Relaxed structures from a DFT study of gaseous CNMe; name: methyl isocyanide

They can include metastable forms and fragments. An ion may have rearranged or come apart. Learned potentials proposed many of the starting structures.

The neutral form of the molecule with SMILES [C-]#[N+]C (2 C, 3 H and 1 N atoms, singlet), relaxed in ωB97X-D3(BJ):
6
pbc="F F F"
C 2.092 0.093 0.171
N 0.934 0.041 0.076
C -0.484 -0.021 -0.04
H -0.756 -0.76 -0.794
H -0.916 -0.307 0.92
H -0.87 0.955 -0.334

The cation of the molecule with SMILES [C-]#[N+]C (2 C, 3 H and 1 N atoms, charge +1, doublet), relaxed in ωB97X-D3(BJ):
6
pbc="F F F"
C 1.917 0.515 0.598
N 0.868 0.233 0.271
C -0.474 -0.127 -0.148
H -0.374 -0.894 -0.916
H -0.994 -0.504 0.733
H -0.942 0.777 -0.538

The anion of the molecule with SMILES [C-]#[N+]C (2 C, 3 H and 1 N atoms, charge -1, doublet), relaxed in ωB97X-D3(BJ):
6
pbc="F F F"
C 3.03 0.816 0.844
N 1.938 0.528 0.535
C -1.236 -0.334 -0.343
H -0.222 -0.057 -0.063
H -1.856 -0.923 0.323
H -1.653 -0.03 -1.296

The neutral form of the molecule with SMILES [C-]#[N+][CH2] (2 C, 2 H and 1 N atoms, doublet), relaxed in ωB97X-D3(BJ):
5
pbc="F F F"
C 1.954 -0.019 -0.024
N 0.776 -0.007 -0.01
C -0.565 0.005 0.007
H -1.073 0.958 0.041
H -1.092 -0.938 -0.015

The cation of the molecule with SMILES [C-]#[N+][CH2] (2 C, 2 H and 1 N atoms, charge +1, singlet), relaxed in ωB97X-D3(BJ):
5
pbc="F F F"
C 1.952 -0.059 -0.018
N 0.74 -0.023 -0.005
C -0.542 0.017 0.005
H -1.046 0.987 0.012
H -1.104 -0.921 0.006

The anion of the molecule with SMILES [C-]#[N+][CH2] (2 C, 2 H and 1 N atoms, charge -1, singlet), relaxed in ωB97X-D3(BJ):
5
pbc="F F F"
C 1.861 -0.031 0.549
N 0.765 -0.003 0.142
C -0.517 0.044 -0.444
H -1.071 0.887 -0.016
H -1.038 -0.897 -0.231
